Relaxed structures: Pnma GeSe(100) on R-3m Bi4Te3(10-14)

4 cells of GeSe(100) on 1 of Bi4Te3(10-14), with [001] along [1-210]; the film is strained by −0.1% and −2.6% in the plane and +0.9% along its normal. The learned potential PET-MAD placed the film on the substrate, for up to three pairs of terminations. DFT then relaxed up to 6 Å on each side of the interface, with the rest of the substrate held and the rest of the film rigid, and the same atoms of each slab alone.

The interface (28 Bi, 40 Ge, 40 Se and 21 Te atoms), relaxed in r2SCAN+rVV10:
129
Lattice="4.4539 0 0 0 15.1251 0 0 0 64.8" pbc="T T F"
Bi 2.225 0.629 6.539
Te 4.45 2.676 6.552
Bi 2.224 4.865 7.621
Te 0.003 7.001 7.87
Bi 2.225 9.457 8.581
Te 0 11.481 9.041
Bi 2.23 14.61 9.317
Bi 0.003 1.409 10.131
Te 2.227 4.144 10.472
Bi 4.452 6.239 11.025
Te 2.228 8.551 11.515
Bi 0 10.892 12.086
Te 2.227 12.925 12.718
Bi 0 0.67 13.047
Bi 2.227 2.652 13.698
Te 0 5.521 14.028
Bi 2.227 7.554 14.66
Te 0 9.879 15.187
Bi 2.227 12.204 15.713
Te 0 14.237 16.345
Bi 2.227 1.981 16.675
Bi 0 3.963 17.325
Te 2.227 6.833 17.655
Bi 0 8.866 18.287
Te 2.227 11.19 18.814
Bi 0 13.515 19.34
Te 2.227 0.423 19.973
Bi 0 3.293 20.302
Bi 2.227 5.275 20.953
Te 0 8.144 21.282
Bi 2.227 10.177 21.915
Te 0 12.502 22.441
Bi 2.227 14.827 22.968
Te 0 1.735 23.6
Bi 2.227 4.604 23.93
Bi 0 6.586 24.58
Te 2.227 9.456 24.91
Bi 0 11.489 25.542
Te 2.257 13.763 26.23
Bi 0.006 0.967 26.688
Te 2.228 3.024 27.252
Bi 0.081 5.94 27.519
Bi 2.301 7.919 28.204
Te 0.003 10.861 28.575
Bi 2.135 12.897 29.165
Te 0.01 0.081 29.733
Bi 2.035 2.412 30.142
Te 4.31 4.526 30.579
Bi 1.969 6.824 31.006
Ge 3.644 11.236 33.349
Ge 3.647 15.09 33.32
Se 0.918 1.868 33.529
Ge 3.637 3.774 33.506
Se 0.897 13.158 33.46
Ge 3.724 7.439 33.551
Se 0.922 9.347 33.628
Se 0.936 5.585 33.902
Se 3.13 11.288 35.835
Se 3.142 15.039 35.834
Se 3.124 7.519 36.029
Ge 1.411 13.176 35.987
Ge 1.426 1.796 36.086
Se 3.144 3.662 36.095
Ge 1.413 9.413 36.161
Ge 1.483 5.57 36.411
Ge 0.457 3.665 38.921
Ge 0.457 7.446 38.921
Ge 0.457 11.227 38.921
Ge 0.457 15.009 38.921
Se 3.21 1.767 39.178
Se 3.21 5.548 39.178
Se 3.21 9.329 39.178
Se 3.21 13.11 39.178
Se 0.982 3.657 41.434
Se 0.982 7.438 41.434
Se 0.982 11.22 41.434
Se 0.982 15.001 41.434
Ge 2.68 1.772 41.691
Ge 2.68 5.553 41.691
Ge 2.68 9.335 41.691
Ge 2.68 13.116 41.691
Ge 3.688 3.646 44.421
Ge 3.688 7.427 44.421
Ge 3.688 11.208 44.421
Ge 3.688 14.989 44.421
Se 0.933 1.762 44.676
Se 0.933 5.544 44.676
Se 0.933 9.325 44.676
Se 0.933 13.106 44.676
Se 3.157 3.653 46.931
Se 3.157 7.435 46.931
Se 3.157 11.216 46.931
Se 3.157 14.997 46.931
Ge 1.458 1.755 47.188
Ge 1.458 5.537 47.188
Ge 1.458 9.318 47.188
Ge 1.458 13.099 47.188
Ge 0.457 3.665 49.918
Ge 0.457 7.446 49.918
Ge 0.457 11.227 49.918
Ge 0.457 15.009 49.918
Se 3.21 1.767 50.175
Se 3.21 5.548 50.175
Se 3.21 9.329 50.175
Se 3.21 13.11 50.175
Se 0.982 3.657 52.431
Se 0.982 7.438 52.431
Se 0.982 11.22 52.431
Se 0.982 15.001 52.431
Ge 2.68 1.772 52.688
Ge 2.68 5.553 52.688
Ge 2.68 9.335 52.688
Ge 2.68 13.116 52.688
Ge 3.705 3.657 55.561
Ge 3.705 7.439 55.561
Ge 3.705 11.22 55.561
Ge 3.705 15.001 55.561
Se 0.969 1.765 55.752
Se 0.969 5.546 55.752
Se 0.969 9.328 55.752
Se 0.969 13.109 55.752
Se 3.186 3.653 58.05
Se 3.186 7.435 58.05
Se 3.186 11.216 58.05
Se 3.186 14.997 58.05
Ge 1.466 1.762 58.237
Ge 1.466 5.544 58.237
Ge 1.466 9.325 58.237
Ge 1.466 13.106 58.237

The strained slab of Pnma GeSe(100) alone (40 Ge and 40 Se atoms), relaxed in r2SCAN+rVV10:
80
Lattice="4.4539 0 0 0 15.1251 0 0 0 38.4" pbc="T T F"
Ge 3.692 3.645 6.809
Ge 3.692 7.429 6.809
Ge 3.692 11.211 6.809
Ge 3.692 14.99 6.809
Se 0.954 1.755 6.985
Se 0.953 5.537 6.984
Se 0.954 9.32 6.984
Se 0.954 13.101 6.985
Se 3.186 3.644 9.288
Se 3.186 7.427 9.288
Se 3.187 11.209 9.288
Se 3.187 14.988 9.288
Ge 1.472 1.754 9.483
Ge 1.472 5.536 9.482
Ge 1.472 9.319 9.482
Ge 1.472 13.099 9.483
Ge 0.458 3.628 12.316
Ge 0.458 7.409 12.316
Ge 0.458 11.19 12.316
Ge 0.458 14.972 12.316
Se 3.212 1.73 12.574
Se 3.212 5.511 12.574
Se 3.212 9.292 12.574
Se 3.212 13.073 12.574
Se 0.983 3.62 14.829
Se 0.983 7.401 14.829
Se 0.983 11.183 14.829
Se 0.983 14.964 14.829
Ge 2.682 1.735 15.087
Ge 2.682 5.517 15.087
Ge 2.682 9.298 15.087
Ge 2.682 13.079 15.087
Ge 3.69 3.609 17.817
Ge 3.69 7.39 17.817
Ge 3.69 11.171 17.817
Ge 3.69 14.952 17.817
Se 0.934 1.725 18.072
Se 0.934 5.506 18.072
Se 0.934 9.288 18.072
Se 0.934 13.069 18.072
Se 3.158 3.616 20.327
Se 3.158 7.398 20.327
Se 3.158 11.179 20.327
Se 3.158 14.96 20.327
Ge 1.46 1.718 20.584
Ge 1.46 5.5 20.584
Ge 1.46 9.281 20.584
Ge 1.46 13.062 20.584
Ge 0.458 3.628 23.313
Ge 0.458 7.409 23.313
Ge 0.458 11.19 23.313
Ge 0.458 14.972 23.313
Se 3.212 1.73 23.57
Se 3.212 5.511 23.57
Se 3.212 9.292 23.57
Se 3.212 13.073 23.57
Se 0.983 3.62 25.826
Se 0.983 7.401 25.826
Se 0.983 11.183 25.826
Se 0.983 14.964 25.826
Ge 2.682 1.735 26.084
Ge 2.682 5.517 26.084
Ge 2.682 9.298 26.084
Ge 2.682 13.079 26.084
Ge 3.707 3.62 28.956
Ge 3.707 7.402 28.956
Ge 3.707 11.183 28.956
Ge 3.707 14.964 28.956
Se 0.971 1.728 29.147
Se 0.971 5.51 29.147
Se 0.971 9.291 29.147
Se 0.971 13.072 29.147
Se 3.188 3.616 31.446
Se 3.188 7.398 31.446
Se 3.188 11.179 31.446
Se 3.188 14.96 31.446
Ge 1.468 1.725 31.633
Ge 1.468 5.507 31.633
Ge 1.468 9.288 31.633
Ge 1.468 13.069 31.633
